Relaxed structures from a DFT study of one Cs atom on free-standing monolayer 1H-WS2 with two S vacancies, one in each face and as close as they can be

They can include metastable forms and reference structures, such as a clean host or a free molecule. Learned potentials proposed many of the starting structures, and made any amorphous part.

A slab (CsS52W27, net moment 1 μB), relaxed in r2SCAN+rVV10:
80
Lattice="14.2655 8.2362 0 -14.2655 8.2362 0 0 0 17" pbc="T T F"
S -1.555 2.62 5.545
S 1.544 2.614 5.548
S -0.004 5.441 5.538
S -6.343 5.488 5.53
S -3.164 5.457 5.527
S 3.156 5.454 5.528
S 6.336 5.487 5.53
S 9.522 5.498 5.527
S -11.175 8.233 5.516
S -7.946 8.235 5.528
S -4.753 8.233 5.532
S -1.587 8.232 5.527
S 1.58 8.232 5.527
S 4.746 8.231 5.532
S 7.939 8.235 5.528
S 11.168 8.238 5.517
S -9.524 10.968 5.53
S -6.34 10.979 5.529
S -3.152 11.009 5.527
S -0.003 11.007 5.528
S 3.147 11.007 5.527
S 6.333 10.978 5.529
S 9.515 10.969 5.529
S 4.739 13.732 5.527
S -1.52 13.836 5.531
S 1.52 13.831 5.529
W -3.162 3.618 7.089
W -0.006 3.581 7.09
W 3.152 3.615 7.089
W -11.119 6.428 7.089
W -7.937 6.405 7.09
W -4.749 6.393 7.091
W -1.59 6.389 7.084
W 1.583 6.388 7.085
W 4.742 6.392 7.092
W 7.93 6.405 7.09
W 11.116 6.432 7.089
W -12.783 8.981 7.091
W 12.775 8.992 7.091
W -9.542 9.142 7.09
W -6.349 9.146 7.09
W 6.342 9.145 7.09
W 9.534 9.144 7.09
W -3.166 9.164 7.088
W -0.003 9.159 7.086
W 3.159 9.163 7.088
W -7.931 11.889 7.09
W -4.749 11.905 7.088
W -1.565 11.945 7.087
W 1.561 11.943 7.087
W 4.742 11.903 7.089
W 7.923 11.89 7.09
W 0.004 14.876 7.087
S -1.566 2.617 8.635
S 1.555 2.611 8.633
S -6.344 5.488 8.65
S -0.004 5.46 8.629
S 6.338 5.487 8.65
S 9.523 5.497 8.649
S -4.752 8.236 8.647
S -1.586 8.235 8.644
S 1.579 8.234 8.644
S 4.745 8.234 8.647
S -9.521 10.968 8.649
S -6.338 10.98 8.649
S -3.151 11.01 8.647
S -0.003 11.005 8.645
S 3.145 11.008 8.648
S 6.332 10.978 8.649
S 9.512 10.969 8.649
S -1.52 13.834 8.643
S 1.519 13.83 8.646
S -3.161 5.459 8.651
S 3.153 5.456 8.651
S -11.172 8.23 8.663
S -7.945 8.235 8.651
S 7.938 8.234 8.651
S 11.165 8.234 8.662
S 4.738 13.731 8.65
Cs 0.001 3.643 11.484

A slab (CsS52W27, net moment 1 μB), relaxed in r2SCAN+rVV10:
80
Lattice="14.2655 8.2362 0 -14.2655 8.2362 0 0 0 17" pbc="T T F"
S -1.562 2.711 5.861
S 1.52 2.659 5.88
S -4.748 2.766 5.881
S 4.73 2.754 5.886
S -9.524 5.517 5.878
S -6.346 5.518 5.883
S -3.17 5.503 5.88
S -0.005 5.498 5.879
S 3.155 5.477 5.884
S 6.343 5.51 5.886
S 9.544 5.534 5.886
S 4.758 8.249 5.886
S -11.219 8.256 5.878
S -7.963 8.265 5.884
S -4.761 8.268 5.886
S -1.589 8.262 5.883
S 1.585 8.253 5.884
S 7.956 8.263 5.882
S 11.204 8.285 5.882
S -6.342 11.01 5.886
S -3.151 11.032 5.882
S 0.001 11.014 5.881
S 3.16 11.012 5.88
S 6.339 11.001 5.883
S -1.507 13.837 5.883
S 1.548 13.802 5.861
W 1.376 0.808 7.427
W -1.416 0.926 7.419
W -0.02 3.65 7.435
W 3.135 3.636 7.443
W -6.339 3.683 7.443
W -3.161 3.665 7.44
W 6.329 3.678 7.445
W -11.13 6.429 7.436
W -7.942 6.432 7.443
W -4.755 6.429 7.444
W -1.587 6.422 7.442
W 1.578 6.412 7.443
W 4.746 6.412 7.445
W 7.943 6.433 7.443
W 11.155 6.466 7.434
W -9.568 9.168 7.443
W -6.359 9.177 7.445
W -3.168 9.191 7.444
W 0 9.177 7.443
W 3.169 9.175 7.444
W 6.354 9.168 7.444
W 9.553 9.181 7.44
W -4.742 11.935 7.443
W 1.574 11.939 7.44
W 4.747 11.922 7.442
W -1.557 11.957 7.44
W 0.082 14.826 7.42
S -1.556 2.698 9.003
S 1.513 2.65 8.992
S -4.747 2.765 9.001
S 4.729 2.754 9.002
S -9.529 5.519 9.002
S -6.347 5.518 9.003
S -3.168 5.5 9.004
S -0.006 5.493 9.001
S 3.153 5.478 9.003
S 6.345 5.511 9.003
S 9.549 5.537 8.995
S -11.229 8.254 8.994
S -7.964 8.263 9.003
S -4.761 8.268 9.002
S -1.588 8.26 9.003
S 1.584 8.252 9.003
S 4.758 8.25 9.002
S 7.959 8.263 9.003
S 11.219 8.289 8.984
S -6.34 11.011 9.003
S -3.15 11.034 9.003
S 0.001 11.015 9.001
S 3.159 11.014 9.004
S 6.339 11.002 9.003
S -1.496 13.848 8.983
S 1.54 13.813 9.004
Cs -0.018 0.013 11.139

A slab (CsS52W27, net moment 1 μB), relaxed in r2SCAN+rVV10:
80
Lattice="14.2655 8.2362 0 -14.2655 8.2362 0 0 0 17" pbc="T T F"
S -1.535 2.721 5.912
S 1.695 2.695 5.933
S 0.049 5.489 5.939
S -14.101 8.244 5.861
S 11.179 8.257 5.914
S -3.131 10.98 5.946
S -4.718 13.725 5.935
S -1.507 13.729 5.905
S 1.68 13.786 5.95
S -4.72 2.75 5.961
S -6.338 5.505 5.991
S -3.143 5.481 5.958
S 3.216 5.466 5.977
S 6.366 5.474 5.964
S -9.521 5.568 6.006
S -8.001 8.23 6.008
S -4.75 8.23 5.968
S -1.553 8.236 5.952
S 1.631 8.237 5.961
S 4.798 8.236 5.972
S 7.973 8.244 5.957
S -9.525 10.902 6
S -6.325 10.967 5.961
S 0.053 10.992 5.95
S 3.21 10.996 5.969
S 6.368 11.002 5.975
W -1.427 0.871 7.433
W 0.059 14.704 7.434
W -3.115 3.638 7.51
W 0.054 3.631 7.477
W -6.304 3.663 7.537
W -4.726 6.402 7.532
W -1.546 6.396 7.508
W 1.625 6.398 7.519
W 4.793 6.399 7.533
W 7.971 6.403 7.51
W -6.337 9.149 7.534
W -12.627 9.156 7.494
W -3.142 9.152 7.515
W 0.037 9.156 7.513
W 3.209 9.158 7.53
W 6.387 9.157 7.528
W 9.583 9.151 7.507
W -7.902 11.877 7.531
W -4.717 11.896 7.506
W -1.535 11.912 7.499
W 1.621 11.92 7.52
W 4.778 11.918 7.542
W -3.096 14.651 7.467
W 3.198 3.633 7.552
W -7.928 6.42 7.569
W -11.089 6.479 7.587
W -9.585 9.113 7.591
S -1.484 2.662 9.032
S 11.25 8.227 9.026
S -4.685 13.74 9.049
S -1.504 13.798 9.031
S -4.695 2.733 9.08
S 1.56 2.681 9.082
S -9.524 5.504 9.126
S -6.307 5.492 9.105
S -3.119 5.471 9.076
S 0.035 5.461 9.058
S 3.2 5.486 9.097
S 6.389 5.484 9.083
S -4.728 8.24 9.085
S -1.551 8.232 9.07
S 1.616 8.234 9.08
S 4.799 8.239 9.09
S 7.995 8.233 9.074
S -7.937 8.261 9.122
S -9.482 10.957 9.12
S -6.301 10.985 9.08
S -3.125 10.997 9.067
S 0.034 10.992 9.072
S 3.193 10.995 9.09
S 6.374 10.985 9.096
S 1.568 13.791 9.08
S -11.177 8.252 9.163
Cs 0.045 16.44 11.139

A slab (CsS52W27, net moment 1 μB), relaxed in r2SCAN+rVV10:
80
Lattice="14.2655 8.2362 0 -14.2655 8.2362 0 0 0 17" pbc="T T F"
S -12.6 7.782 5.843
S 1.657 13.426 6.069
S -1.615 13.591 6.098
S -1.533 2.986 6.206
S -9.48 5.504 6.183
S -3.167 5.63 6.246
S 9.441 5.581 6.217
S 0.016 10.911 6.243
S -3.176 10.984 6.235
S 4.707 2.727 6.32
S 1.635 2.787 6.262
S -6.292 5.448 6.264
S 0.035 5.58 6.319
S 1.605 8.226 6.338
S -8.002 8.295 6.28
S -4.772 8.276 6.263
S -1.571 8.276 6.297
S 3.223 10.903 6.27
S 6.414 10.929 6.299
S -6.363 11.022 6.273
S 3.183 5.486 6.374
S 6.309 5.488 6.357
S 12.736 7.954 6.441
S 4.753 8.204 6.361
S 7.88 8.193 6.365
S 9.814 10.685 6.406
W 0.211 14.645 7.435
W 11.034 6.518 7.675
W -12.28 9.11 7.652
W 11.726 9.569 7.688
W 3.1 14.636 7.655
W 0.035 3.732 7.83
W -7.923 6.425 7.775
W -4.759 6.456 7.839
W -6.346 9.184 7.825
W -3.177 9.194 7.834
W 1.605 11.84 7.797
W -4.737 11.944 7.799
W -1.554 11.881 7.764
W 4.79 11.902 7.793
W -6.268 3.621 7.855
W 3.177 3.642 7.92
W -3.106 3.916 7.866
W 1.595 6.425 7.922
W 4.746 6.394 7.943
W 7.895 6.39 7.932
W -1.594 6.477 7.872
W 3.174 9.145 7.9
W 6.308 9.135 7.934
W -9.556 9.179 7.916
W 0.01 9.169 7.874
W -7.941 11.882 7.883
W 9.296 8.957 8.078
S -1.479 13.913 9.116
S 1.536 13.805 9.208
S 1.507 2.594 9.346
S -1.585 2.768 9.337
S -9.555 5.529 9.277
S -4.7 2.776 9.429
S -6.363 5.488 9.361
S -0.016 5.513 9.444
S -11.119 8.109 9.395
S -7.91 8.219 9.392
S -4.773 8.291 9.396
S -1.6 8.303 9.43
S -6.295 11.001 9.389
S -0.001 11.036 9.395
S 3.208 11.033 9.399
S 6.361 11.04 9.405
S -3.142 11.054 9.361
S -4.654 13.738 9.376
S 6.332 5.434 9.488
S 3.153 5.467 9.5
S -3.19 5.64 9.482
S 4.714 8.241 9.497
S 11.095 8.154 9.479
S 1.575 8.267 9.472
S -9.493 10.945 9.49
S 7.753 8.144 9.633
Cs -0.013 16.437 11.157

A slab (CsS52W27, net moment 1 μB), relaxed in r2SCAN+rVV10:
80
Lattice="14.2655 8.2362 0 -14.2655 8.2362 0 0 0 17" pbc="T T F"
S -1.698 2.696 5.93
S 1.532 2.72 5.911
S -0.051 5.488 5.938
S 14.098 8.242 5.861
S -11.182 8.256 5.914
S -0.056 10.992 5.95
S 3.128 10.979 5.946
S 1.505 13.728 5.905
S 4.715 13.724 5.934
S 4.717 2.749 5.96
S -6.369 5.473 5.963
S -3.219 5.466 5.976
S 3.141 5.481 5.957
S 6.336 5.505 5.99
S 9.52 5.569 6.007
S -7.976 8.244 5.956
S -4.8 8.236 5.971
S -1.634 8.237 5.96
S 1.55 8.236 5.951
S 4.747 8.229 5.967
S 7.997 8.23 6.006
S 9.522 10.903 5.999
S -6.371 11.002 5.974
S -3.213 10.996 5.968
S 6.321 10.967 5.96
S -1.681 13.786 5.95
W 1.424 0.868 7.433
W -0.058 14.704 7.435
W -0.056 3.631 7.476
W 3.112 3.637 7.508
W 6.301 3.663 7.536
W -7.973 6.403 7.509
W -4.796 6.399 7.532
W -1.628 6.397 7.518
W 1.543 6.396 7.507
W 4.723 6.401 7.531
W 6.334 9.149 7.533
W -9.586 9.15 7.506
W -6.39 9.157 7.527
W -3.211 9.158 7.529
W -0.04 9.155 7.512
W 3.139 9.152 7.514
W 12.621 9.157 7.49
W -4.781 11.918 7.541
W -1.624 11.919 7.52
W 1.532 11.911 7.499
W 4.714 11.896 7.505
W 7.899 11.877 7.53
W 3.094 14.649 7.467
W -3.202 3.633 7.551
W 7.926 6.42 7.569
W 11.089 6.478 7.588
W 9.581 9.114 7.59
S 1.481 2.661 9.03
S -11.253 8.226 9.026
S 4.683 13.739 9.049
S 1.504 13.797 9.032
S -1.563 2.681 9.079
S 4.692 2.732 9.079
S -6.392 5.484 9.082
S -3.203 5.486 9.096
S -0.038 5.46 9.057
S 3.116 5.47 9.075
S 6.304 5.491 9.104
S 9.521 5.504 9.126
S -7.998 8.232 9.073
S -4.802 8.239 9.089
S -1.619 8.234 9.079
S 1.548 8.231 9.069
S 4.725 8.24 9.084
S 7.933 8.26 9.121
S -6.377 10.985 9.095
S -3.195 10.995 9.09
S -0.037 10.991 9.072
S 3.122 10.996 9.066
S 6.298 10.985 9.079
S 9.478 10.957 9.119
S -1.569 13.79 9.081
S 11.173 8.254 9.161
Cs -0.054 16.439 11.139

A slab (CsS52W27, net moment 1 μB), relaxed in r2SCAN+rVV10:
80
Lattice="14.2655 8.2362 0 -14.2655 8.2362 0 0 0 17" pbc="T T F"
S -1.553 2.635 5.881
S 1.549 2.634 5.882
S 4.747 2.739 5.88
S -9.522 5.5 5.878
S -6.338 5.492 5.882
S -3.158 5.46 5.881
S -0.001 5.45 5.885
S 3.155 5.46 5.882
S 6.336 5.491 5.882
S 9.519 5.501 5.878
S -11.16 8.242 5.86
S -7.937 8.24 5.879
S -4.746 8.237 5.886
S -1.581 8.234 5.885
S 1.579 8.233 5.885
S 4.743 8.236 5.886
S 7.935 8.24 5.879
S 11.156 8.242 5.86
S -6.335 10.983 5.883
S -3.147 11.011 5.883
S -0.001 11.009 5.885
S 3.145 11.011 5.883
S 6.333 10.983 5.883
S 9.516 10.975 5.88
S -1.525 13.835 5.878
S 1.523 13.835 5.878
W -3.155 3.618 7.439
W -0.002 3.589 7.433
W 3.152 3.617 7.439
W 6.337 3.658 7.442
W -11.115 6.436 7.434
W -7.932 6.41 7.441
W -4.743 6.395 7.443
W -1.58 6.386 7.442
W 1.578 6.386 7.442
W 4.741 6.395 7.443
W 7.929 6.41 7.441
W 11.113 6.437 7.434
W -12.779 9.002 7.418
W 12.775 9.004 7.418
W -6.342 9.15 7.443
W 6.34 9.15 7.443
W -9.534 9.15 7.439
W -3.16 9.166 7.444
W -0.001 9.162 7.444
W 3.158 9.165 7.444
W 9.531 9.15 7.439
W -4.745 11.909 7.442
W -1.563 11.949 7.442
W 1.56 11.948 7.442
W 4.743 11.909 7.442
W 7.925 11.894 7.442
W 0.001 14.886 7.426
S -1.548 2.62 8.983
S 1.545 2.619 8.983
S -0.001 5.444 8.994
S -9.526 5.503 9
S -6.34 5.492 9.002
S -3.157 5.458 9.002
S 3.154 5.458 9.002
S 6.337 5.491 9.002
S 9.523 5.504 9
S -11.173 8.243 9.003
S -7.94 8.24 9.003
S -4.747 8.236 9.001
S -1.581 8.232 9.002
S 1.579 8.232 9.002
S 4.744 8.236 9.001
S 7.937 8.24 9.003
S 11.17 8.243 9.003
S -9.519 10.974 9
S -6.335 10.984 9.002
S -3.148 11.012 9.002
S -0.001 11.009 9.001
S 3.146 11.012 9.002
S 6.333 10.984 9.002
S 9.517 10.974 9
S -1.521 13.846 8.991
S 1.52 13.845 8.992
Cs -0.002 0.019 11.14
